Relaxed point defects in Cs2In2SiSe6 (I4/mcm)

Each is one defect in a periodic cell, named by the atoms that it adds and removes. Nearby atoms may have rearranged, and its site needn't be the most stable one. Unless it was free, the lattice is the bulk crystal's, which may come from another functional.

One interstitial Si atom (Cs12In12Se36Si7, charge +3, atomic moments summing to 0.6 μB), loosely relaxed in r2SCAN:
67
Lattice="4.4405 -4.4405 -9.8504 -4.4405 4.4405 -9.8504 17.762 8.881 0" pbc="T T T"
In 8.866 4.394 -18.245
Cs 17.798 8.727 -17.452
Se 10.092 3.055 -16.334
Se 7.525 5.617 -16.333
Se 12.214 7.749 -16.149
Se 5.746 1.277 -16.01
Se 1.127 2.954 -15.931
Si 8.903 4.43 -14.963
Si 13.528 9.066 -14.874
Si 4.471 0.006 -14.611
Se 10.298 5.83 -13.719
Se 14.845 7.784 -13.466
Se 19.003 5.65 -13.424
Se 7.724 3.252 -13.331
Se 5.801 -1.239 -13.219
Se 3.217 1.336 -13.227
Se -1.428 2.986 -13.091
Cs 9.029 -0.05 -12.163
Cs 4.423 4.557 -12.165
Cs 13.483 4.616 -12.115
Cs 9.086 9.011 -12.111
Cs 0.222 -0.08 -11.848
In 9.15 4.679 -11.759
In 13.945 9.488 -11.822
In 17.746 4.395 -11.512
In 4.445 -0.009 -11.385
In -0.068 4.343 -11.304
Se 3.104 7.508 -10.187
Se 14.783 1.425 -9.983
Se 19.232 3.036 -9.863
Se 16.382 5.884 -9.866
Se 11.632 7.163 -9.754
Se 3.028 -1.431 -9.748
Se 1.38 2.954 -9.66
Se 10.587 3.586 -9.732
Se -1.454 5.791 -9.66
Se 8.053 6.108 -9.729
Se 14.64 10.177 -9.554
Se 5.8 1.35 -9.546
In 7.761 3.282 -8.972
Si 10.153 5.683 -8.827
In 17.914 4.569 -8.239
In 13.101 8.636 -8.099
In -0.032 4.378 -8
In 4.307 -0.154 -7.913
Cs 13.611 4.244 -7.657
Cs 8.715 9.141 -7.654
Cs 17.636 8.89 -7.605
Cs 8.741 -0.282 -7.52
Cs 4.19 4.277 -7.522
Se 10.364 5.891 -6.573
Se 7.588 3.119 -6.365
Se 19.239 5.892 -6.415
Se 14.495 7.441 -6.28
Se 11.909 10.026 -6.275
Se 2.98 1.105 -6.075
Se -1.283 3.128 -6.086
Si 8.976 4.502 -5.215
Si 13.245 8.774 -4.886
Si 4.274 -0.192 -4.705
Se 10.352 3.306 -3.85
Se 7.782 5.877 -3.848
Se 16.688 5.952 -3.619
Se 11.973 7.5 -3.482
Se 5.601 1.129 -3.396
Cs -0.048 0.206 -1.993
In 9.015 4.538 -1.932

One interstitial In atom (Cs12In13Se36Si6, charge +3), relaxed in r2SCAN:
67
Lattice="4.4405 -4.4405 -9.8504 -4.4405 4.4405 -9.8504 17.762 8.881 0" pbc="T T T"
In 8.894 4.458 -18.299
Cs 0.026 0.005 -17.398
Se 10.187 3.163 -16.414
Se 7.607 5.74 -16.402
Se 5.708 1.248 -16.087
Se 12.114 7.666 -16.112
Si 8.901 4.45 -15.052
Si 4.433 -0.028 -14.701
Si 13.39 8.95 -14.736
Se 7.606 3.14 -13.629
Se 10.211 5.765 -13.645
Se 5.762 -1.297 -13.315
Se 3.174 1.296 -13.299
Se -1.257 3.171 -13.284
Se 19.04 5.733 -13.32
Se 14.661 7.634 -13.336
Se 12.059 10.218 -13.349
Cs 13.373 4.455 -12.165
Cs 8.887 8.93 -12.156
Cs 8.928 -0.018 -12.13
Cs 4.449 4.477 -12.135
In 8.919 4.454 -11.889
Cs 0.034 0.013 -11.839
In 4.446 -0.032 -11.508
In 13.391 8.965 -11.548
In 0.016 4.442 -11.387
In 17.772 4.458 -11.422
Se 14.743 1.436 -10.11
Se 3.046 7.482 -10.111
Se 10.235 3.147 -9.931
Se 7.593 5.761 -9.938
Se 6.019 1.512 -9.758
Se 19.24 3.084 -9.773
Se 16.399 5.922 -9.767
Se 11.801 7.383 -9.803
Se 3.208 -1.27 -9.666
Se 1.401 2.984 -9.735
Se -1.444 5.822 -9.736
Se 14.602 10.186 -9.684
In 7.75 3.279 -8.886
In 10.075 5.636 -8.889
In -0.059 4.365 -8.088
In 17.87 4.55 -8.123
In 4.584 0.092 -7.965
In 13.213 8.802 -8.004
Cs 8.976 -0.259 -7.701
Cs 13.606 4.382 -7.72
Cs 4.208 4.511 -7.701
Cs 8.809 9.167 -7.743
Cs 0.016 0.023 -7.549
Se 7.505 3.049 -6.371
Se 10.308 5.875 -6.372
Se 3.248 1.362 -6.162
Se -1.322 3.107 -6.177
Se 19.138 5.815 -6.22
Se 14.552 7.54 -6.196
Se 11.951 10.124 -6.185
Se 5.838 -1.232 -6.143
Si 8.906 4.463 -5.194
Si 4.503 0.036 -4.764
Si 13.29 8.863 -4.802
Se 10.195 3.175 -3.826
Se 7.607 5.75 -3.834
Se 5.779 1.319 -3.37
Se 12.016 7.576 -3.408
Cs 0.01 0.024 -2.004
In 8.895 4.461 -1.939

One interstitial In atom (Cs12In13Se36Si6, charge +1), relaxed in r2SCAN:
67
Lattice="4.4405 -4.4405 -9.8504 -4.4405 4.4405 -9.8504 17.762 8.881 0" pbc="T T T"
Se 3.03 1.411 -19.523
In 8.851 4.339 -18.022
Cs 0.076 -0.045 -17.453
Se 5.978 1.163 -16.215
Se 10.133 2.921 -16.226
Se 11.99 7.604 -16.17
Se 7.636 5.571 -16.068
Si 4.652 -0.083 -14.799
Si 8.933 4.211 -14.76
Si 13.308 8.868 -14.78
Se 3.307 1.219 -13.491
Se -1.405 3.367 -13.417
Se 10.253 5.515 -13.419
Se 19.022 5.755 -13.394
Se 14.571 7.557 -13.391
Se 12.038 10.174 -13.392
Se 5.949 -1.286 -13.32
Se 7.678 2.914 -13.324
Cs 4.438 4.443 -12.325
Cs -0.048 0.074 -12.1
Cs 8.884 8.788 -12.094
Cs 13.374 4.387 -11.918
In 4.546 0.045 -11.52
In 8.958 4.325 -11.504
In 17.755 4.434 -11.519
In -0.099 4.561 -11.503
In 13.302 8.863 -11.514
Cs 8.913 0.034 -11.259
Se 1.415 3.03 -10.037
Se 7.479 5.862 -10.01
Se 3.107 -1.331 -9.856
Se 5.926 1.495 -9.857
Se 19.172 3.023 -9.851
Se 16.343 5.851 -9.854
Se 11.882 7.443 -9.851
Se 14.729 10.287 -9.853
Se 14.659 1.343 -9.845
Se 2.956 7.399 -9.843
Se 10.296 3.041 -9.681
Cs 4.474 4.476 -8.429
In 4.483 0.11 -8.193
In 0.124 4.341 -8.206
In 17.752 4.432 -8.185
In 8.761 4.521 -8.186
In 13.306 8.861 -8.19
Cs 17.772 8.785 -7.804
Cs 8.831 8.932 -7.786
Cs 13.224 4.446 -7.61
Cs 8.885 0 -7.365
Se 3.154 1.511 -6.387
Se 7.351 3.235 -6.37
Se -1.073 3.035 -6.294
Se 19.076 5.696 -6.311
Se 9.951 5.812 -6.269
Se 14.618 7.598 -6.312
Se 12.001 10.133 -6.313
Se 5.659 -1.129 -6.224
Si 4.357 0.213 -4.911
In 4.206 4.199 -4.921
Si 8.645 4.491 -4.931
Si 13.312 8.87 -4.926
Se 10.004 3.196 -3.62
Se 5.602 1.538 -3.492
Se 7.355 5.689 -3.465
Se 12.047 7.553 -3.535
Cs 17.67 8.889 -2.049
In 8.775 4.414 -1.665

One interstitial In atom (Cs12In13Se36Si6, charge +2, atomic moments summing to 0.7 μB), loosely relaxed in r2SCAN:
67
Lattice="4.4405 -4.4405 -9.8504 -4.4405 4.4405 -9.8504 17.762 8.881 0" pbc="T T T"
In 8.898 4.445 -18.241
Cs 17.766 8.865 -17.495
Se 10.174 3.144 -16.349
Se 7.595 5.722 -16.349
Se 5.686 1.23 -16.084
Se 12.127 7.681 -16.116
Si 8.921 4.47 -14.99
Si 4.38 -0.07 -14.733
Si 13.401 8.955 -14.734
Se 10.266 5.815 -13.659
Se 7.654 3.206 -13.503
Se 3.092 1.232 -13.353
Se 5.676 -1.354 -13.345
Se -1.304 3.129 -13.3
Se 19.096 5.766 -13.305
Se 14.66 7.623 -13.337
Se 12.072 10.212 -13.335
Cs 8.878 -0.022 -12.081
Cs 4.425 4.433 -12.078
Cs 13.407 4.454 -12.085
Cs 8.901 8.957 -12.086
Cs -0.002 0.002 -11.855
In 9.011 4.568 -11.808
In 4.315 -0.123 -11.507
In 0.005 4.445 -11.456
In 13.402 8.951 -11.533
In 17.813 4.486 -11.423
Se 3.053 7.485 -10.067
Se 14.763 1.434 -10.029
Se 10.505 3.327 -9.961
Se 7.773 6.054 -9.958
Se 2.973 -1.475 -9.755
Se 5.792 1.344 -9.816
Se 1.406 3.008 -9.793
Se 19.243 3.07 -9.773
Se -1.426 5.84 -9.788
Se 16.4 5.913 -9.771
Se 11.869 7.422 -9.749
Se 14.658 10.207 -9.717
In 7.729 3.277 -9.023
In 10.119 5.67 -8.808
In 4.379 -0.07 -8.077
In -0.041 4.387 -8.131
In 17.881 4.549 -8.126
In 13.296 8.846 -8.001
Cs 13.591 4.376 -7.664
Cs 8.825 9.146 -7.666
Cs 8.909 -0.197 -7.646
Cs 4.256 4.453 -7.648
Cs 17.757 8.871 -7.649
Se 7.583 3.133 -6.394
Se -1.344 3.085 -6.276
Se 10.374 5.929 -6.293
Se 5.717 -1.315 -6.232
Se 3.135 1.267 -6.231
Se 19.147 5.818 -6.226
Se 14.617 7.575 -6.189
Se 12.024 10.17 -6.19
Si 8.933 4.488 -5.152
Si 4.426 -0.025 -4.84
Si 13.35 8.902 -4.8
Se 10.222 3.195 -3.767
Se 7.638 5.776 -3.767
Se 5.732 1.281 -3.487
Se 12.067 7.62 -3.419
Cs 0.01 -0.009 -2.004
In 8.914 4.472 -1.884

Se in place of one Cs atom (Cs11In12Se37Si6, charge +1), loosely relaxed in r2SCAN:
66
Lattice="4.4405 -4.4405 -9.8504 -4.4405 4.4405 -9.8504 17.762 8.881 0" pbc="T T T"
In 8.891 4.448 -18.067
Se 2.551 -0.976 -16.214
Se 5.423 1.305 -16.197
Se 0.979 2.541 -16.192
Se 10.159 3.139 -16.191
Se 7.616 5.752 -16.191
Se 16.796 6.341 -16.189
Se 12.333 7.575 -16.195
Se 15.214 9.848 -16.212
Se 0.009 -0.006 -16.124
Si 4.079 0.139 -14.774
Si 8.887 4.445 -14.804
Si 13.681 8.742 -14.776
Se 5.32 -1.373 -13.608
Se 12.444 10.254 -13.604
Se 7.593 3.146 -13.42
Se 10.179 5.743 -13.417
Se 3.018 1.453 -13.268
Se -1.522 2.99 -13.305
Se 19.293 5.891 -13.301
Se 14.742 7.427 -13.27
Cs 8.827 -0.163 -12.274
Cs 8.939 9.045 -12.276
Cs 0 -0.001 -11.949
Cs 13.255 4.402 -11.9
Cs 4.512 4.48 -11.9
In 4.252 -0.121 -11.563
In 13.511 9 -11.561
In -0.076 4.306 -11.542
In 8.885 4.444 -11.546
In 17.844 4.576 -11.54
Se 2.766 -1.539 -9.954
Se 15.002 10.417 -9.954
Se 14.756 1.428 -9.878
Se 10.293 3.03 -9.872
Se 7.474 5.856 -9.874
Se 3.02 7.465 -9.873
Se 5.783 1.071 -9.833
Se 11.986 7.806 -9.827
Se 1.181 3 -9.684
Se 16.583 5.881 -9.685
In 4.317 -0.394 -8.26
In 18.1 4.318 -8.253
In -0.341 4.562 -8.256
In 13.455 9.272 -8.257
In 8.884 4.445 -8.201
Cs 8.878 0.056 -7.828
Cs 8.894 8.832 -7.829
Cs 0.01 -0.004 -7.671
Cs 4.293 4.377 -7.64
Cs 13.47 4.514 -7.643
Se 3.197 0.994 -6.358
Se 14.576 7.889 -6.355
Se 7.568 3.164 -6.333
Se 10.198 5.724 -6.331
Si 8.882 4.443 -4.951
Si 4.286 -0.386 -4.913
Si 13.486 9.265 -4.908
Se 5.761 0.844 -3.682
Se 12.008 8.037 -3.682
Se 10.176 3.162 -3.561
Se 7.588 5.722 -3.561
Cs 0.002 -0.004 -1.659
In 8.885 4.445 -1.682
Se 3.026 1.566 -0.232
Se 14.74 7.317 -0.228

Se in place of one Cs atom (Cs11In12Se37Si6, charge -1), relaxed in r2SCAN:
66
Lattice="4.4405 -4.4405 -9.8504 -4.4405 4.4405 -9.8504 17.762 8.881 0" pbc="T T T"
Se 14.654 7.336 -19.634
In 8.91 4.394 -17.974
Se 5.967 1.322 -16.165
Se 10.179 3.089 -16.097
Se 7.62 5.68 -16.098
Se 1.415 3.177 -15.952
Se 11.985 7.496 -16.042
Si 4.622 0.05 -14.811
Si 8.901 4.386 -14.709
Si 13.268 8.807 -14.654
Cs 17.813 8.813 -14.697
Se 3.327 1.447 -13.537
Se 5.818 -1.252 -13.36
Se 7.601 3.107 -13.315
Se 18.998 5.53 -13.341
Se 10.198 5.675 -13.323
Se 14.597 7.538 -13.281
Se 12.036 10.134 -13.255
Se -1.213 3.201 -13.228
Cs 8.919 -0.002 -11.883
Cs 13.351 4.428 -11.886
Cs 4.487 4.466 -11.913
Cs 8.948 8.822 -11.863
In 4.365 0.05 -11.622
In 8.911 4.394 -11.456
In 17.686 4.326 -11.442
In 0.154 4.481 -11.43
In 13.363 8.846 -11.402
Se 2.274 -1.232 -10.853
Se 5.712 1.205 -9.759
Se 14.775 1.384 -9.767
Se 10.318 2.967 -9.792
Se 1.609 3.104 -9.793
Se 7.488 5.795 -9.786
Se -1.237 5.953 -9.805
Se 3.07 7.438 -9.813
Se 11.888 7.396 -9.783
Se 16.285 5.697 -9.744
Se 14.711 10.272 -9.732
Se 3.107 -2.182 -8.854
In 0.159 4.516 -8.168
In 17.752 4.323 -8.083
In 8.945 4.418 -8.124
Cs 17.775 8.82 -8.057
In 13.284 8.858 -8.113
In 4.456 -0.18 -7.981
Cs 8.912 -0.046 -7.651
Cs 4.538 4.33 -7.689
Cs 13.351 4.385 -7.691
Cs 8.877 8.849 -7.675
Se -1.108 3.185 -6.332
Se 10.23 5.722 -6.272
Se 14.568 7.486 -6.29
Se 3.174 1.247 -6.207
Se 7.672 3.115 -6.249
Se 18.971 5.655 -6.207
Se 11.96 10.039 -6.212
Si 8.951 4.43 -4.871
Si 13.253 8.701 -4.867
Si 4.502 0.038 -4.788
Se 5.813 1.384 -3.47
Se 10.245 3.156 -3.478
Se 7.651 5.711 -3.488
Se 11.964 7.417 -3.458
Cs 0.007 0.006 -1.69
In 8.935 4.43 -1.607

Se in place of one Cs atom (Cs11In12Se37Si6, charge -3), loosely relaxed in r2SCAN:
66
Lattice="4.4405 -4.4405 -9.8504 -4.4405 4.4405 -9.8504 17.762 8.881 0" pbc="T T T"
In 8.828 4.437 -18.061
Se 16.588 9.242 -18.06
Se 5.867 1.381 -16.263
Se 10.095 3.096 -16.206
Se 7.597 5.736 -16.147
Se 12.415 7.512 -16.114
Se 16.435 5.692 -15.964
Si 4.553 0.107 -14.853
Si 8.872 4.406 -14.784
Cs 17.67 8.94 -14.802
Si 13.216 8.947 -14.536
Se 3.256 1.501 -13.582
Se 5.755 -1.161 -13.409
Se 7.558 3.144 -13.389
Se -1.173 3.325 -13.38
Se 10.225 5.649 -13.421
Se 14.638 7.69 -13.176
Se 18.87 5.614 -13.081
Se 11.719 9.847 -13.037
Cs 8.834 0.023 -11.981
Cs 4.431 4.444 -11.914
Cs 8.667 8.696 -11.948
Cs 13.45 4.576 -11.787
In 4.369 0.207 -11.595
In 0.137 4.589 -11.557
In 8.915 4.391 -11.535
In 17.646 4.097 -11.274
In 13.276 8.776 -11.262
Se 3.163 -1.33 -9.972
Se 14.68 1.385 -9.87
Se 5.95 1.544 -9.874
Se 10.347 2.983 -9.885
Se 1.526 3.172 -9.88
Se 7.509 5.806 -9.857
Se 2.953 7.468 -9.877
Se 9.936 11.194 -9.941
Se 14.722 10.228 -9.685
Se 16.597 5.597 -9.484
Se 11.992 7.275 -9.532
In 4.526 -0.005 -8.264
In 8.96 4.408 -8.209
In 0.034 4.548 -8.244
Cs 17.814 8.786 -8.121
In 18.577 4.411 -7.987
In 13.349 8.913 -7.959
Cs 8.881 0.013 -7.792
Cs 4.444 4.394 -7.817
Cs 8.948 8.826 -7.573
Cs 13.748 4.464 -7.476
Se 3.207 1.337 -6.391
Se -1.178 3.231 -6.371
Se 7.567 3.161 -6.381
Se 5.835 -1.156 -6.329
Se 10.269 5.614 -6.316
Se 14.666 7.643 -6.082
Se 18.591 6.208 -5.743
Si 4.533 0.14 -4.967
Si 8.86 4.415 -4.965
Si 13.24 8.81 -4.718
Se 5.853 1.465 -3.599
Se 7.598 5.777 -3.61
Se 10.031 3.077 -3.535
Se 11.865 7.455 -3.463
In 8.797 4.472 -1.69
Cs 17.619 8.69 -1.739
Se 3.148 1.566 -0.066

Se in place of one Cs atom (Cs11In12Se37Si6, charge -2, atomic moments summing to 0.6 μB), relaxed in r2SCAN:
66
Lattice="4.4405 -4.4405 -9.8504 -4.4405 4.4405 -9.8504 17.762 8.881 0" pbc="T T T"
Se 14.621 7.299 -19.655
In 8.897 4.374 -17.969
Se 5.937 1.312 -16.111
Se 10.18 3.092 -16.092
Se 7.616 5.675 -16.099
Se 11.993 7.483 -16.073
Cs 0.08 -0.02 -14.678
Si 4.613 0.035 -14.706
Si 8.898 4.388 -14.702
Si 13.248 8.784 -14.657
Se 3.322 1.398 -13.419
Se 18.999 5.523 -13.365
Se 5.817 -1.243 -13.263
Se 7.595 3.111 -13.314
Se -1.223 3.243 -13.289
Se 10.186 5.674 -13.308
Se 14.585 7.516 -13.286
Se 12.007 10.106 -13.256
Cs 8.883 -0.005 -11.865
Cs 4.472 4.424 -11.891
Cs 13.34 4.412 -11.878
Cs 8.919 8.817 -11.869
In 17.695 4.346 -11.455
In 0.139 4.487 -11.464
In 4.437 0.102 -11.383
In 8.881 4.377 -11.438
In 13.353 8.836 -11.413
Se 2.266 -1.373 -10.876
Se 14.756 1.365 -9.772
Se 6.077 1.573 -9.82
Se 10.356 3 -9.787
Se 1.577 3.117 -9.796
Se 7.511 5.841 -9.776
Se -1.237 5.934 -9.794
Se 3.047 7.418 -9.796
Se 11.885 7.39 -9.784
Se 14.712 10.255 -9.75
Se 16.269 5.676 -9.747
Se 2.964 -2.276 -8.819
In 4.533 -0.132 -8.219
Cs 0.1 -0.039 -8.12
In 17.798 4.35 -8.096
In 8.914 4.391 -8.128
In 0.146 4.509 -8.127
In 13.292 8.852 -8.122
Cs 8.887 -0.05 -7.668
Cs 4.519 4.324 -7.701
Cs 13.348 4.377 -7.687
Cs 8.881 8.84 -7.683
Se 3.222 1.267 -6.303
Se -1.096 3.174 -6.275
Se 10.21 5.7 -6.267
Se 14.567 7.473 -6.304
Se 5.848 -1.245 -6.178
Se 7.651 3.107 -6.248
Se 18.955 5.656 -6.178
Se 11.969 10.047 -6.228
Si 4.513 0.059 -4.881
Si 8.93 4.413 -4.866
Si 13.251 8.694 -4.884
Se 5.811 1.385 -3.493
Se 10.216 3.132 -3.469
Se 7.631 5.695 -3.478
Se 11.953 7.426 -3.468
Cs 0.012 0.063 -1.632
In 8.902 4.401 -1.599

Se in place of one In atom (Cs12In11Se37Si6, charge +1), relaxed in r2SCAN:
66
Lattice="4.4405 -4.4405 -9.8504 -4.4405 4.4405 -9.8504 17.762 8.881 0" pbc="T T T"
In 8.903 4.463 -18.03
Cs 17.732 8.795 -17.585
Se 5.737 1.297 -16.168
Se 10.184 3.168 -16.152
Se 7.609 5.743 -16.152
Se 12.034 7.594 -16.172
Si 4.444 0 -14.8
Si 8.885 4.444 -14.766
Si 13.324 8.884 -14.783
Se 5.737 -1.295 -13.397
Se 3.152 1.289 -13.391
Se -1.29 3.147 -13.4
Se 7.582 3.143 -13.387
Se 10.174 5.732 -13.375
Se 19.061 5.739 -13.386
Se 14.602 7.587 -13.396
Se 12.027 10.161 -13.395
Cs 8.949 0.03 -11.982
Cs 13.322 4.44 -11.971
Cs 4.468 4.508 -11.983
Cs 8.88 8.881 -11.972
Cs 17.697 8.853 -11.982
In 4.45 -0.002 -11.566
In 0.006 4.446 -11.504
In 8.882 4.442 -11.518
In 17.761 4.439 -11.518
In 13.304 8.863 -11.519
Se 14.753 1.431 -9.851
Se 1.426 3.027 -9.863
Se 10.274 3.006 -9.852
Se 19.197 3.048 -9.851
Se 7.446 5.833 -9.851
Se -1.413 5.864 -9.862
Se 16.37 5.875 -9.851
Se 11.892 7.452 -9.85
Se 3.067 -1.39 -9.818
Se 5.834 1.38 -9.819
Se 3.039 7.478 -9.849
Se 14.725 10.286 -9.85
Se 4.441 0.003 -8.189
In 0.007 4.446 -8.195
In 8.878 4.437 -8.183
In 17.763 4.442 -8.183
In 13.302 8.861 -8.18
Cs 8.973 0.032 -7.738
Cs 13.322 4.441 -7.732
Cs 4.473 4.527 -7.733
Cs 8.882 8.881 -7.73
Cs 17.672 8.85 -7.74
Se 5.694 -1.251 -6.333
Se 3.177 1.256 -6.328
Se 7.579 3.136 -6.316
Se -1.289 3.151 -6.324
Se 10.168 5.727 -6.323
Se 19.064 5.743 -6.316
Se 14.594 7.58 -6.302
Se 12.021 10.155 -6.302
Si 4.438 0.005 -4.875
Si 8.878 4.437 -4.934
Si 13.318 8.879 -4.916
Se 5.737 1.3 -3.556
Se 10.175 3.161 -3.545
Se 7.601 5.734 -3.547
Se 12.029 7.59 -3.526
Cs 17.736 8.814 -2.132
In 8.9 4.461 -1.669

Cs in place of one Se atom (Cs13In12Se35Si6, charge +1), relaxed in r2SCAN:
66
Lattice="4.4405 -4.4405 -9.8504 -4.4405 4.4405 -9.8504 17.762 8.881 0" pbc="T T T"
In 8.899 4.461 -18.322
Cs 17.735 8.823 -17.399
Se 10.109 3.139 -16.391
Se 7.576 5.672 -16.393
Se 12.082 7.636 -16.106
Se 5.638 1.2 -16.032
Si 8.863 4.427 -14.944
Si 13.373 8.93 -14.721
Si 4.385 -0.053 -14.568
Se 7.61 3.174 -13.476
Se 10.145 5.708 -13.53
Se -1.398 3.045 -13.286
Se 19.021 5.697 -13.32
Se 14.66 7.641 -13.342
Se 12.082 10.217 -13.343
Se 5.714 -1.3 -13.178
Se 3.139 1.273 -13.177
Cs 8.907 0.132 -12.116
Cs 4.566 4.467 -12.115
Cs 13.288 4.486 -12.101
Cs 8.926 8.851 -12.094
Cs 17.747 8.788 -11.822
In 8.906 4.47 -11.556
In 13.353 8.913 -11.463
In 17.736 4.411 -11.444
In 4.421 -0.021 -11.306
In -0.225 4.221 -11.279
Se 14.724 1.401 -10.188
Se 3.068 7.509 -10.23
Se 11.908 7.469 -9.86
Se 19.2 3.039 -9.781
Se 10.291 3.089 -9.814
Se 7.525 5.853 -9.813
Se 16.366 5.873 -9.781
Se 14.739 10.301 -9.743
Se 3 -1.442 -9.648
Se 5.847 1.41 -9.622
Se 1.257 2.869 -9.645
Se -1.573 5.697 -9.642
Cs 9.061 -0.325 -8.085
In 17.816 4.489 -8.125
Cs 4.111 4.624 -8.085
In 9.12 4.682 -8.071
In 13.282 8.849 -8.122
In 4.39 -0.047 -7.992
In -0.169 4.268 -7.964
Cs 13.471 4.411 -7.849
Cs 8.852 9.026 -7.845
Cs 17.702 8.854 -7.548
Se 10.69 6.245 -6.472
Se 19.107 5.784 -6.259
Se 14.574 7.561 -6.247
Se 12 10.137 -6.241
Se 5.788 -1.219 -6.1
Se 3.217 1.351 -6.1
Cs 6.817 2.381 -6.075
Se -1.387 3.055 -6.024
Si 9.261 4.816 -5.444
Si 13.286 8.844 -4.859
Si 4.386 -0.051 -4.697
Se 10.178 3.198 -4.047
Se 7.642 5.735 -4.049
Se 12.002 7.559 -3.448
Se 5.609 1.172 -3.169
In 8.921 4.478 -2.102
Cs 17.668 8.866 -1.973

Cs in place of one Se atom (Cs13In12Se35Si6, charge +3), relaxed in r2SCAN:
66
Lattice="4.4405 -4.4405 -9.8504 -4.4405 4.4405 -9.8504 17.762 8.881 0" pbc="T T T"
Se 14.614 7.34 -19.538
In 8.804 4.351 -18.26
Cs -0.023 0.076 -17.318
Se 9.96 2.95 -16.367
Se 7.4 5.509 -16.37
Se 5.582 1.143 -16.15
Se 12.01 7.58 -15.954
Si 8.723 4.275 -14.956
Si 4.321 -0.122 -14.706
Si 13.337 8.903 -14.655
Se 10.026 5.584 -13.61
Se 7.455 3.01 -13.506
Se -1.245 3.198 -13.496
Se 5.63 -1.394 -13.326
Se 3.055 1.179 -13.315
Se 18.727 5.407 -13.252
Se 14.656 7.628 -13.284
Se 12.064 10.218 -13.279
Cs 8.74 -0.012 -12.146
Cs 4.43 4.291 -12.149
Cs 13.242 4.645 -11.888
Cs 9.085 8.802 -11.883
Cs 17.748 8.808 -11.82
In 8.764 4.323 -11.693
In -0.096 4.346 -11.468
In 13.342 8.903 -11.455
In 4.411 -0.046 -11.444
In 17.588 4.277 -11.263
Se 3.073 7.505 -10.31
Se 14.745 1.419 -9.917
Se 5.919 1.461 -9.896
Se 10.376 3.153 -9.948
Se 7.591 5.936 -9.949
Se 1.242 2.877 -9.807
Se -1.566 5.687 -9.809
Se 11.8 7.357 -9.799
Se 3.073 -1.382 -9.654
Se 16.21 5.748 -9.691
Se 14.628 10.185 -9.648
In 9.881 5.444 -8.904
Cs 8.97 -0.375 -8.176
Cs 4.065 4.522 -8.176
In 4.558 0.095 -8.128
In -0.205 4.241 -8.112
In 13.199 8.752 -8.054
In 17.701 4.394 -8.015
Cs 13.466 4.151 -7.63
Cs 8.598 9.035 -7.624
Cs 0.081 -0.013 -7.469
Se 10.754 6.315 -6.62
Se 3.411 1.532 -6.253
Se 5.985 -1.044 -6.242
Se -1.446 2.999 -6.183
Se 19.037 5.725 -6.233
Se 14.486 7.425 -6.218
Se 11.87 10.043 -6.221
Cs 7.467 3.029 -6.095
Si 4.568 0.121 -4.869
Si 13.092 8.649 -4.923
Si 10.161 5.722 -4.526
Se 10.579 3.606 -3.856
Se 8.045 6.138 -3.854
Se 11.747 7.304 -3.491
Se 5.777 1.334 -3.334
Cs 17.685 8.867 -1.969
In 9.016 4.575 -1.902

Cs in place of one Se atom (Cs13In12Se35Si6, charge -1), relaxed in r2SCAN:
66
Lattice="4.4405 -4.4405 -9.8504 -4.4405 4.4405 -9.8504 17.762 8.881 0" pbc="T T T"
Se 2.841 1.234 -19.394
In 8.972 4.543 -18.211
Cs 17.745 8.738 -17.419
Se 10.143 3.143 -16.323
Se 7.583 5.712 -16.315
Se 12.094 7.652 -16.187
Se 5.736 1.3 -16.024
Se 1.188 3.062 -15.858
Si 8.899 4.46 -14.906
Si 13.394 8.952 -14.819
Si 4.515 0.079 -14.497
Se 10.22 5.78 -13.6
Se 7.644 3.199 -13.486
Se 18.967 5.643 -13.411
Se 14.701 7.686 -13.431
Se 12.128 10.263 -13.432
Se -1.539 2.891 -13.163
Se 5.865 -1.148 -13.111
Se 3.287 1.427 -13.112
Cs 9.201 0.268 -12.208
Cs 4.712 4.774 -12.243
Cs 13.29 4.528 -12.064
Cs 8.992 8.858 -12.033
Cs 17.859 8.748 -11.883
In 8.994 4.555 -11.589
In 13.376 8.937 -11.552
In 17.668 4.347 -11.539
In 4.504 0.067 -11.224
In -0.351 4.085 -11.16
Se 10.483 3.043 -10.161
Se 7.482 6.034 -10.158
Se 3.168 7.625 -10.134
Se 11.924 7.477 -9.975
Se 14.878 1.567 -9.909
Se 19.195 3.038 -9.877
Se 16.358 5.871 -9.878
Se 14.741 10.301 -9.784
Se 2.986 -1.46 -9.689
Se 1.234 2.839 -9.54
Se 5.834 1.403 -9.42
In 8.564 4.107 -8.26
Cs 9.137 -0.074 -8.169
In 17.795 4.473 -8.222
Cs 4.341 4.719 -8.212
In 13.254 8.809 -8.205
In 4.308 -0.128 -7.917
In -0.101 4.342 -7.876
Cs 13.241 4.401 -7.874
Cs 8.84 8.789 -7.865
Cs 17.616 8.861 -7.571
Se 10.278 5.825 -6.718
Se 19.12 5.796 -6.379
Se 14.526 7.508 -6.328
Se 11.95 10.08 -6.328
Se 3.031 1.164 -6.002
Cs 6.601 2.293 -5.88
Se -1.29 3.151 -5.894
Si 9.015 4.521 -5.299
Si 13.227 8.783 -4.941
Si 4.236 -0.205 -4.599
Se 10.435 3.386 -3.712
Se 7.812 5.937 -3.746
Se 11.946 7.496 -3.551
Se 5.454 1.01 -3.061
Cs 17.635 8.977 -2.038
In 9.115 4.676 -1.917
